Relaxed structures from a DFT study of these cases:
- an O vacancy with added S near the interface of amorphous Al2O3 on amorphous In3GaZn2O8
- an O vacancy near the interface of amorphous Al2O3 on amorphous In3GaZn2O8

They can include metastable forms and reference structures, such as a clean host or a free molecule. Learned potentials proposed many of the starting structures, and made any amorphous part.

A periodic cell (Al52Ga10In30O157SZn20, charge +3, net moment 1 μB), relaxed in HSE06:
270
Lattice="11 0 0 0 11 0 0 0 26.1985" pbc="T T T"
O 0.308 10.046 0.214
O 7.523 9.459 0.264
In 8.228 3.523 0.377
O 5.417 7.131 0.381
In 2.551 3.721 0.62
Zn 3.608 0.315 0.73
Zn 6.907 0.233 0.76
O 9.176 5.185 0.997
Ga 5.695 5.29 0.976
O 6.026 3.241 1.107
In 3.42 7.435 1.102
In 9.381 9.097 1.065
O 1.29 7.701 1.154
O 3.834 5.198 1.39
In 0.056 6.004 1.399
Zn 0.056 2.406 1.599
O 9.189 2.25 1.671
O 3.261 9.652 1.719
O 3.302 2.022 1.882
Zn 1.326 9.712 1.942
O 1.034 3.957 2.281
O 5.839 0.139 2.401
O 9.442 7.483 2.379
O 0.86 0.778 2.549
O 8.847 10.505 2.559
In 5.357 2.146 2.721
O 6.475 5.72 2.681
Zn 8.418 5.74 2.7
O 3.934 7.242 3.142
Ga 2.339 1.533 3.433
Zn 4.088 5.142 3.376
Ga 10.317 0.091 3.475
Zn 8.88 2.719 3.493
In 4.247 9.448 3.541
O 0.542 6.482 3.613
O 0.223 9.43 3.616
O 7.16 1.977 3.898
O 9.411 4.505 4.006
Ga 10.182 7.726 4.073
In 7.242 10.702 4.084
O 4.693 3.482 4.17
Zn 2.298 7.077 4.241
O 6.107 8.943 4.191
O 3.48 0.321 4.265
In 0.613 4.42 4.315
In 6.35 6.901 4.532
O 10.041 1.49 4.589
O 2.637 5.253 4.818
O 1.766 2.552 4.869
O 8.483 7.118 4.949
O 2.91 8.671 5.189
Zn 1.148 9.459 5.348
O 8.786 10.181 5.546
In 6.32 2.869 5.572
O 6.803 4.976 5.651
O 6.328 0.521 5.93
O 10.776 8.091 5.876
Zn 4.305 0.506 5.981
In 8.904 5.005 6.021
In 3.147 3.82 6.119
O 0.045 4.805 6.328
O 5.188 6.965 6.293
In 9.119 1.054 6.423
Zn 1.178 1.517 6.465
O 4.54 2.368 6.605
O 8.12 2.955 6.746
In 8.793 8.389 6.71
O 1.231 10.598 6.849
Zn 0.301 6.56 7.043
In 3.818 8.257 7.046
Zn 5.832 5.439 7.288
O 10.634 1.804 7.532
O 9.258 6.447 7.624
O 4.297 10.319 7.588
O 2.132 2.816 7.699
O 1.687 7.746 7.866
O 7.143 8.835 7.877
In 6.396 10.825 7.926
O 4.162 4.673 8.074
Ga 0.868 9.452 8.198
O 8.307 0.581 8.354
In 4.021 2.513 8.656
In 7.785 2.777 8.838
In 0.377 3.074 8.903
O 6.812 4.811 8.941
O 10.136 9.215 8.887
O 5.95 1.692 8.977
O 4.253 8.02 9.116
Zn 8.618 5.617 9.274
O 9.491 3.843 9.647
In 6.424 8.097 9.614
Zn 2.225 7.48 9.787
O 1.762 9.678 9.812
In 3.855 10.102 9.757
O 3.205 1.115 10.018
In 4.772 5.207 10.013
In 9.267 10.974 10.047
O 5.965 10.079 10.223
O 10.801 1.328 10.383
O 8.435 7.247 10.415
Ga 10.108 8.064 10.408
O 1.609 3.686 10.458
Zn 1.45 0.401 10.701
O 4.595 3.251 10.7
O 0.478 6.907 10.655
O 8.028 1.697 10.883
Zn 6.02 1.774 10.981
O 3.134 6.258 11.018
O 5.911 6.646 11.006
Ga 2.92 2.705 11.446
In 9.688 2.647 11.642
O 9.805 9.524 11.594
In 1.337 5.308 11.832
O 3.659 9.412 11.939
Zn 7.568 7.008 12.197
Zn 5.522 10.189 12.224
O 2.045 1.306 12.335
In 4.396 7.347 12.347
O 10.543 4.222 12.55
O 5.497 1.048 12.689
O 2.971 4.074 12.726
O 6.156 8.485 12.874
O 7.23 4.893 13.085
S 5.631 4.63 13.161
Ga 9.93 8.989 13.391
O 10.118 1.495 13.457
O 8.599 7.715 13.66
O 0.618 8.326 13.743
In 2.502 9.403 13.692
Ga 0.935 1.373 13.755
O 1.024 5.565 14.12
O 3.362 7.504 14.06
Al 10.954 4.189 14.257
Ga 6.097 1.384 14.36
O 7.605 2.466 14.549
Zn 2.904 3.996 14.522
O 1.392 10.879 14.638
Al 7.875 4.194 14.691
In 7.055 8.763 14.718
O 1.102 2.917 14.776
O 9.431 9.976 14.913
Al 0.767 7.06 14.991
O 6.495 10.705 15.063
In 9.212 1.132 15.338
O 9.533 4.337 15.264
O 7.312 5.6 15.627
O 3.163 9.394 15.753
O 10.24 7.315 15.893
Al 3.637 7.639 15.915
O 5.289 1.664 16.038
O 4.022 5.812 16.017
O 5.667 7.703 15.997
O 1.911 6.965 16.287
O 3.015 3.582 16.379
Al 8.739 6.498 16.388
Al 9.855 9.029 16.379
Al 1.926 10.508 16.358
Al 5.697 5.87 16.504
O 10.481 2.145 16.726
Al 1.267 2.665 16.707
O 8.157 8.268 16.728
Al 2.403 5.321 16.832
Al 6.26 0.309 16.859
O 8.094 0.393 16.942
O 2.123 1.154 16.898
O 0.707 4.418 17.026
O 0.36 9.744 16.994
Al 4.551 2.907 17.074
Al 9.884 3.805 17.259
O 5.734 4.203 17.285
O 5.56 9.839 17.532
O 8.173 3.066 17.583
Al 6.489 8.253 17.592
O 8.982 5.359 17.693
O 6.63 6.407 18.02
O 3.904 7.752 17.956
Al 7.316 4.535 18.095
O 2.614 10.262 18.233
Al 8.071 1.491 18.324
Al 4.105 9.411 18.427
O 4.062 2.149 18.546
O 6.381 1.117 18.62
O 2.572 5.368 18.571
O 1.417 2.634 18.744
Al 0.883 9.638 18.743
Al 2.522 1.14 18.786
O 10.22 3.571 19.128
Al 2.806 7.008 19.142
Al 1.121 4.432 19.168
O 1.392 8.036 19.289
O 6.796 8.485 19.318
O 10.182 9.139 19.286
O 0.793 0.289 19.528
O 9.294 0.996 19.472
Al 10.87 1.933 19.521
O 0.074 5.817 19.512
Al 7.219 6.789 19.773
Al 5.09 1.579 19.911
O 7.525 4.73 19.86
Al 9.452 5.086 19.928
Al 10.667 7.485 19.97
O 8.928 6.848 20.071
O 4.497 9.409 20.167
Al 9.424 10.386 20.253
O 3.372 0.835 20.438
Al 6.273 9.725 20.506
O 3.511 6.757 20.742
O 1.828 4.303 20.936
O 5.898 2.861 20.96
O 5.991 6.342 20.958
O 7.947 10.056 21.032
O 5.822 0.41 21.131
O 0.405 1.957 21.249
Al 6.178 4.596 21.318
Al 0.868 0.244 21.457
O 1.903 9.814 21.488
Al 3.623 10.328 21.46
O 9.835 4.659 21.619
Al 2.907 5.454 21.735
O 0.077 7.467 21.692
O 10.316 10.489 21.745
Al 4.893 7.471 21.818
Al 1.32 3.107 22.119
O 6.144 8.771 22.081
Al 6.561 1.68 22.229
O 4.34 4.555 22.295
Al 1.622 8.176 22.415
Al 0.06 5.78 22.535
O 3.517 8.472 22.62
O 8.183 2.329 22.678
Al 7.586 9.584 22.69
O 7.171 4.843 22.834
O 1.839 6.332 22.829
O 2.697 2.395 23.007
Al 8.831 4.144 22.991
O 4.006 10.977 23.166
O 0.604 4.075 23.35
O 0.977 0.424 23.388
Al 10.426 10.028 23.43
O 7.042 0.102 23.514
Al 4.12 3.297 23.489
O 8.976 8.912 23.512
O 5.555 2.27 23.645
O 5.053 6.745 23.591
Al 2.623 0.816 23.817
O 9.732 5.872 23.76
O 0.71 8.843 23.888
Al 6.464 5.826 24.136
Al 8.556 1.548 24.245
Al 4.067 8.085 24.243
Al 5.407 10.928 24.278
Al 9.188 7.371 24.425
O 9.824 0.345 24.576
O 9.342 3.351 24.618
O 7.466 7.151 24.797
O 5.324 9.221 24.831
Al 0.069 3.814 24.977
O 3.981 3.354 25.268
Al 0.527 0.574 25.355
O 2.754 8.012 25.358
O 2.345 0.496 25.486
O 6.421 4.659 25.467
O 7.434 1.816 25.612
Al 5.672 2.608 25.553
Al 0.954 8.396 25.633
O 5.175 0.795 25.82
O 10.211 7.741 25.802
Al 6.482 8.263 25.784
O 0.52 2.302 25.85
O 0.983 4.925 25.988

A periodic cell (Al52Ga10In30O157SZn20, charge +3, net moment 1 μB), relaxed in HSE06:
270
Lattice="11 0 0 0 11 0 0 0 26.1985" pbc="T T T"
O 0.303 10.04 0.216
O 7.52 9.453 0.269
In 8.223 3.518 0.375
O 5.416 7.124 0.384
In 2.545 3.719 0.619
Zn 3.6 0.313 0.729
Zn 6.902 0.229 0.762
O 9.17 5.181 0.999
Ga 5.691 5.282 0.978
O 6.016 3.235 1.111
In 3.419 7.431 1.106
In 9.381 9.097 1.064
O 1.29 7.697 1.159
O 3.83 5.194 1.393
In 0.049 6.002 1.395
Zn 0.051 2.402 1.6
O 9.184 2.248 1.671
O 3.258 9.65 1.721
O 3.299 2.021 1.882
Zn 1.323 9.709 1.944
O 1.03 3.953 2.282
O 5.839 0.135 2.406
O 9.438 7.482 2.379
O 0.857 0.774 2.553
O 8.847 10.505 2.56
In 5.35 2.142 2.728
O 6.471 5.714 2.685
Zn 8.414 5.738 2.701
O 3.943 7.239 3.144
Ga 2.336 1.531 3.431
Zn 4.088 5.138 3.378
Ga 10.313 0.089 3.484
Zn 8.877 2.723 3.49
In 4.253 9.453 3.538
O 0.542 6.481 3.611
O 0.221 9.429 3.617
O 7.156 1.984 3.897
O 9.409 4.508 4.008
Ga 10.184 7.725 4.069
In 7.245 10.706 4.084
O 4.686 3.478 4.183
Zn 2.299 7.075 4.234
O 6.106 8.948 4.208
O 3.496 0.332 4.26
In 0.61 4.42 4.316
In 6.346 6.9 4.53
O 10.038 1.498 4.589
O 2.635 5.253 4.82
O 1.765 2.55 4.866
O 8.481 7.119 4.946
O 2.911 8.672 5.177
Zn 1.149 9.456 5.35
O 8.798 10.189 5.536
In 6.325 2.868 5.582
O 6.802 4.975 5.654
O 6.352 0.543 5.94
O 10.775 8.091 5.872
Zn 4.317 0.513 5.977
In 8.902 5.012 6.022
In 3.157 3.807 6.103
O 0.039 4.808 6.33
O 5.19 6.955 6.295
In 9.11 1.063 6.423
Zn 1.18 1.516 6.464
O 4.546 2.366 6.624
In 8.794 8.398 6.697
O 8.128 2.968 6.759
O 1.263 10.598 6.846
Zn 0.302 6.566 7.039
In 3.826 8.256 7.03
Zn 5.834 5.432 7.294
O 10.639 1.77 7.543
O 9.258 6.461 7.624
O 4.324 10.305 7.556
O 2.122 2.833 7.687
O 1.692 7.76 7.854
O 7.153 8.858 7.865
In 6.4 10.849 7.937
O 4.168 4.669 8.092
Ga 0.879 9.472 8.205
O 8.305 0.599 8.363
In 3.997 2.523 8.678
In 7.795 2.793 8.855
In 0.371 3.074 8.893
O 10.142 9.246 8.885
O 5.949 1.726 9.002
O 6.816 4.824 8.956
O 4.274 8.027 9.109
Zn 8.631 5.626 9.273
In 6.451 8.103 9.597
O 9.508 3.862 9.65
In 3.866 10.1 9.716
Zn 2.224 7.501 9.763
O 1.768 9.674 9.826
In 9.293 0.005 10.047
O 3.234 1.067 9.953
In 4.774 5.215 10.018
O 5.964 10.072 10.23
O 10.829 1.349 10.384
O 1.618 3.708 10.433
O 8.437 7.266 10.411
Ga 10.097 8.101 10.401
O 0.46 6.934 10.625
Zn 1.508 0.46 10.684
O 4.555 3.269 10.756
O 8.044 1.718 10.886
Zn 6.016 1.788 10.99
O 3.132 6.293 10.995
O 5.933 6.653 11
Ga 2.903 2.851 11.564
O 9.813 9.543 11.602
In 9.71 2.633 11.683
In 1.251 5.331 11.753
O 3.647 9.436 11.975
Zn 7.586 7.022 12.202
In 4.416 7.441 12.243
Zn 5.536 10.228 12.23
O 2.09 1.379 12.319
O 10.549 4.236 12.575
O 5.529 1.071 12.7
O 2.813 4.22 12.797
O 6.159 8.512 12.871
S 5.74 4.531 13.098
O 7.315 4.895 13.069
O 10.158 1.427 13.425
Ga 9.925 9.03 13.405
O 8.604 7.74 13.664
In 2.47 9.359 13.687
Ga 0.996 1.417 13.763
O 0.598 8.337 13.809
O 3.402 7.353 14.021
O 0.991 5.651 14.157
Al 0.019 4.2 14.28
Zn 3.112 5.321 14.254
Ga 6.112 1.408 14.38
O 7.648 2.464 14.551
O 1.432 10.889 14.613
Al 7.931 4.193 14.693
In 7.055 8.778 14.723
O 1.053 2.9 14.808
O 9.416 9.987 14.93
Al 0.691 7.095 15.09
O 6.462 10.701 15.066
In 9.265 1.155 15.341
O 9.574 4.327 15.28
O 7.328 5.599 15.614
O 3.129 9.334 15.704
O 4.037 5.779 15.957
O 10.2 7.343 15.992
Al 3.654 7.637 15.981
O 5.642 7.683 15.996
O 5.316 1.674 16.054
O 1.941 6.903 16.284
Al 1.928 10.508 16.34
Al 9.803 9.076 16.429
O 2.973 3.583 16.452
Al 5.726 5.844 16.49
Al 8.698 6.51 16.46
Al 1.322 2.681 16.644
O 8.109 8.29 16.738
O 10.497 2.116 16.776
Al 6.261 0.304 16.865
O 8.109 0.362 16.927
O 2.125 1.139 16.903
Al 2.368 5.222 16.866
Al 4.494 2.913 17.044
O 0.36 9.745 16.975
O 0.676 4.413 17.068
Al 9.893 3.779 17.271
O 5.72 4.2 17.282
O 5.532 9.829 17.521
O 8.168 3.035 17.587
Al 6.458 8.249 17.597
O 8.962 5.327 17.716
O 6.638 6.404 18.002
O 3.9 7.739 17.951
Al 7.302 4.487 18.108
O 2.614 10.235 18.205
Al 8.09 1.453 18.317
O 4.093 2.108 18.531
Al 4.102 9.405 18.452
O 6.41 1.06 18.641
O 2.566 5.362 18.593
Al 0.881 9.632 18.723
Al 2.531 1.143 18.773
O 1.429 2.622 18.779
O 10.212 3.553 19.146
Al 2.791 6.996 19.149
Al 1.108 4.41 19.176
O 1.384 8.031 19.276
O 6.774 8.471 19.32
O 10.167 9.124 19.251
O 0.799 0.263 19.526
O 9.306 0.971 19.472
Al 10.88 1.914 19.506
O 0.066 5.806 19.511
Al 7.208 6.772 19.771
Al 5.102 1.556 19.903
O 7.505 4.721 19.865
Al 9.444 5.074 19.921
Al 10.66 7.474 19.961
O 8.918 6.84 20.062
O 4.494 9.388 20.181
Al 9.425 10.365 20.248
O 3.377 0.815 20.429
Al 6.274 9.714 20.515
O 3.497 6.755 20.748
O 1.81 4.301 20.949
O 5.894 2.845 20.96
O 5.976 6.331 20.956
O 7.949 10.039 21.034
O 5.814 0.391 21.145
O 0.398 1.934 21.25
Al 6.163 4.583 21.322
Al 0.868 0.225 21.447
O 1.909 9.802 21.496
Al 3.625 10.325 21.466
O 9.822 4.657 21.617
Al 2.897 5.445 21.739
O 0.079 7.458 21.683
O 10.323 10.456 21.738
Al 4.887 7.463 21.823
Al 1.308 3.09 22.118
O 6.146 8.758 22.089
Al 6.554 1.67 22.231
O 4.333 4.543 22.293
Al 1.622 8.164 22.419
Al 0.054 5.769 22.53
O 3.517 8.459 22.63
O 8.176 2.318 22.681
Al 7.587 9.573 22.695
O 7.163 4.833 22.835
O 1.832 6.322 22.837
O 2.688 2.382 23.008
Al 8.823 4.133 22.989
O 4.001 10.968 23.174
O 0.591 4.059 23.348
O 0.967 0.406 23.392
Al 10.43 10.02 23.43
O 7.041 0.092 23.52
Al 4.112 3.284 23.488
O 8.978 8.904 23.518
O 5.549 2.26 23.648
O 5.051 6.732 23.597
Al 2.612 0.802 23.819
O 9.732 5.864 23.762
O 0.707 8.828 23.89
Al 6.464 5.817 24.139
Al 8.546 1.536 24.247
Al 4.068 8.073 24.251
Al 5.403 10.919 24.282
Al 9.19 7.362 24.428
O 9.817 0.336 24.576
O 9.332 3.344 24.62
O 7.466 7.142 24.801
O 5.323 9.212 24.835
Al 0.059 3.807 24.976
O 3.975 3.348 25.267
Al 0.518 0.569 25.356
O 2.754 8.005 25.365
O 2.336 0.492 25.489
O 6.421 4.651 25.472
O 7.427 1.808 25.616
Al 5.665 2.601 25.556
Al 0.953 8.387 25.635
O 5.17 0.787 25.823
O 10.211 7.73 25.808
Al 6.483 8.255 25.787
O 0.51 2.296 25.851
O 0.976 4.918 25.987

A periodic cell (Al52Ga10In30O157SZn20, charge +2), relaxed in HSE06:
270
Lattice="11 0 0 0 11 0 0 0 26.1985" pbc="T T T"
O 0.318 10.057 0.22
O 7.527 9.462 0.267
In 8.228 3.542 0.356
O 5.425 7.13 0.385
In 2.551 3.73 0.619
Zn 3.598 0.338 0.743
Zn 6.916 0.236 0.777
O 9.177 5.2 0.997
Ga 5.691 5.287 0.986
O 6.012 3.239 1.103
In 3.431 7.447 1.119
In 9.39 9.125 1.065
O 1.299 7.711 1.163
O 3.828 5.208 1.401
In 0.051 6.023 1.389
Zn 0.045 2.425 1.6
O 9.176 2.284 1.676
O 3.25 9.669 1.726
O 3.276 2.046 1.889
Zn 1.317 9.747 1.96
O 1.028 3.972 2.293
O 5.828 0.151 2.406
O 9.428 7.509 2.372
O 0.845 0.818 2.582
O 8.83 10.542 2.552
In 5.342 2.157 2.723
O 6.472 5.736 2.681
Zn 8.409 5.763 2.696
O 3.941 7.253 3.16
Zn 4.061 5.14 3.4
Ga 10.288 0.129 3.494
Ga 2.316 1.601 3.471
Zn 8.847 2.751 3.495
O 0.524 6.508 3.608
O 0.196 9.464 3.615
In 4.229 9.49 3.551
O 7.137 2.002 3.919
O 9.38 4.534 4.011
Ga 10.16 7.75 4.066
In 7.214 10.749 4.105
O 4.685 3.486 4.154
Zn 2.28 7.106 4.234
O 6.079 8.986 4.228
O 3.48 0.378 4.251
In 0.585 4.446 4.318
In 6.314 6.925 4.526
O 10.013 1.535 4.606
O 2.616 5.286 4.838
O 1.74 2.6 4.929
O 8.45 7.152 4.938
O 2.862 8.723 5.155
Zn 1.105 9.514 5.365
O 8.76 10.242 5.537
In 6.246 2.9 5.593
O 6.755 5.009 5.664
O 10.733 8.135 5.861
Zn 4.252 0.572 5.985
O 6.292 0.621 5.968
In 8.857 5.031 6.027
In 3.039 3.957 6.273
O 0.009 4.862 6.31
O 5.124 6.968 6.268
In 9.061 1.116 6.436
Zn 1.112 1.61 6.537
O 4.413 2.432 6.631
In 8.763 8.437 6.695
O 8.058 3.005 6.777
O 1.19 10.666 6.861
Zn 0.25 6.609 7.038
In 3.798 8.305 7.003
Zn 5.769 5.463 7.304
O 4.281 10.338 7.525
O 10.556 1.863 7.585
O 9.207 6.475 7.623
O 1.99 2.968 7.83
O 1.653 7.801 7.811
O 7.092 8.894 7.805
In 6.328 10.893 7.965
O 4.118 4.723 8.124
Ga 0.841 9.509 8.213
O 8.24 0.63 8.36
In 3.897 2.492 8.693
O 10.082 9.27 8.841
In 7.729 2.801 8.884
In 0.244 3.101 9.039
O 6.758 4.83 8.963
O 5.869 1.786 9.064
O 4.223 8.072 9.073
Zn 8.579 5.646 9.293
In 6.45 8.134 9.549
O 9.385 3.877 9.74
Zn 2.233 7.503 9.702
In 3.817 10.082 9.73
O 3.062 0.967 9.785
O 1.687 9.629 9.858
In 9.205 0.016 10.055
In 4.828 5.144 10.101
O 5.952 10.092 10.18
O 10.742 1.365 10.423
O 8.434 7.297 10.389
Ga 10.088 8.135 10.376
O 0.453 6.967 10.582
Zn 1.428 0.445 10.686
O 4.223 3.223 10.69
O 1.192 3.785 10.799
O 7.95 1.674 10.902
O 5.929 6.72 10.916
O 3.153 6.328 10.974
Zn 5.898 1.927 11.072
O 9.815 9.577 11.567
Ga 2.68 2.978 11.688
In 9.578 2.565 11.791
In 1.363 5.6 11.888
O 3.696 9.466 11.95
Zn 7.61 6.962 12.204
In 4.483 7.483 12.206
Zn 5.623 10.249 12.204
O 2.047 1.381 12.309
O 5.522 1.067 12.729
S 5.713 4.471 12.796
O 2.711 4.295 12.944
O 6.221 8.536 12.853
O 7.244 5.086 12.979
O 9.61 4.037 13.157
O 10.158 1.224 13.398
Ga 9.969 9.072 13.373
O 8.682 7.759 13.609
O 0.671 8.38 13.721
In 2.551 9.369 13.674
Ga 0.964 1.375 13.771
O 0.594 5.708 13.848
O 3.473 7.314 13.969
Zn 3.874 5.179 14.116
Ga 6.192 1.44 14.374
Al 10.878 4.222 14.378
Al 8.15 4.266 14.367
O 7.713 2.515 14.526
O 1.52 10.89 14.614
In 7.139 8.741 14.717
O 0.958 2.913 14.764
Al 0.72 7.066 14.931
O 9.478 9.952 14.949
O 6.575 10.707 15.029
In 9.246 1.109 15.337
O 7.389 5.543 15.543
O 9.591 4.556 15.554
O 3.152 9.276 15.694
O 10.296 7.291 15.942
Al 3.702 7.57 15.918
O 5.366 1.636 16.049
O 4.144 5.731 15.961
O 5.704 7.653 15.965
O 1.985 6.762 16.078
Al 8.888 6.255 16.328
Al 1.961 10.467 16.336
O 3.013 3.514 16.392
Al 9.854 8.979 16.412
Al 5.845 5.807 16.454
Al 1.324 2.659 16.616
O 10.489 2.119 16.744
O 8.188 8.212 16.702
Al 6.303 0.258 16.838
Al 2.443 5.163 16.778
O 2.106 1.11 16.89
O 8.13 0.348 16.951
Al 4.542 2.886 17.023
O 0.402 9.691 16.969
O 0.727 4.373 17.078
Al 9.886 3.754 17.321
O 5.76 4.162 17.286
O 5.584 9.773 17.473
Al 6.562 8.2 17.558
O 8.188 3.007 17.683
O 8.971 5.322 17.836
O 3.872 7.711 17.89
O 6.631 6.371 18.022
Al 7.311 4.467 18.14
O 2.659 10.223 18.187
Al 8.096 1.415 18.352
Al 4.144 9.361 18.395
O 4.125 2.074 18.503
O 2.598 5.343 18.525
O 6.425 0.976 18.68
Al 2.556 1.123 18.746
Al 0.913 9.609 18.712
O 1.461 2.593 18.776
Al 1.137 4.398 19.12
Al 2.812 6.966 19.114
O 10.266 3.538 19.164
O 1.415 8.014 19.269
O 6.827 8.462 19.298
O 10.199 9.107 19.254
O 0.833 0.236 19.521
O 9.345 0.953 19.48
Al 10.919 1.896 19.511
O 0.104 5.8 19.506
Al 7.237 6.759 19.766
Al 5.112 1.534 19.895
O 7.513 4.706 19.901
Al 9.468 5.077 19.894
Al 10.686 7.462 19.96
O 8.943 6.836 20.102
O 4.523 9.385 20.136
Al 9.455 10.346 20.245
O 3.388 0.826 20.419
Al 6.3 9.707 20.478
O 3.523 6.739 20.719
O 1.843 4.285 20.921
O 5.906 2.823 20.958
O 6.004 6.327 20.962
O 7.963 10.066 21.029
O 5.783 0.363 21.172
O 0.43 1.911 21.254
Al 6.192 4.573 21.312
Al 0.904 0.204 21.433
Al 3.687 10.347 21.438
O 1.967 9.803 21.508
O 9.844 4.654 21.608
Al 2.919 5.435 21.712
O 0.112 7.46 21.681
O 10.36 10.432 21.73
Al 4.91 7.45 21.816
Al 1.336 3.086 22.098
O 6.166 8.753 22.065
Al 6.553 1.655 22.233
O 4.351 4.537 22.285
Al 1.657 8.157 22.413
Al 0.076 5.766 22.516
O 3.543 8.424 22.631
O 8.183 2.302 22.674
Al 7.598 9.575 22.682
O 7.184 4.819 22.839
O 1.858 6.306 22.821
O 2.706 2.37 23.004
Al 8.84 4.113 22.965
O 4.015 10.951 23.181
O 0.615 4.048 23.335
O 0.976 0.392 23.404
Al 10.455 10.018 23.426
O 7.05 0.087 23.525
Al 4.122 3.285 23.485
O 8.992 8.908 23.508
O 5.084 6.721 23.602
O 5.559 2.259 23.652
Al 2.625 0.79 23.813
O 9.77 5.871 23.764
O 0.729 8.819 23.891
Al 6.498 5.813 24.138
Al 8.549 1.527 24.244
Al 4.09 8.052 24.253
Al 5.413 10.908 24.29
Al 9.217 7.369 24.423
O 9.825 0.335 24.574
O 9.342 3.346 24.606
O 7.494 7.142 24.804
O 5.341 9.201 24.832
Al 0.069 3.815 24.962
Al 0.528 0.581 25.348
O 3.988 3.36 25.265
O 2.773 8.005 25.37
O 2.348 0.512 25.491
O 6.448 4.662 25.482
O 7.437 1.812 25.617
Al 5.67 2.594 25.556
Al 0.971 8.398 25.639
O 5.176 0.784 25.828
O 10.224 7.749 25.812
Al 6.502 8.251 25.786
O 0.507 2.305 25.852
O 0.98 4.922 25.986
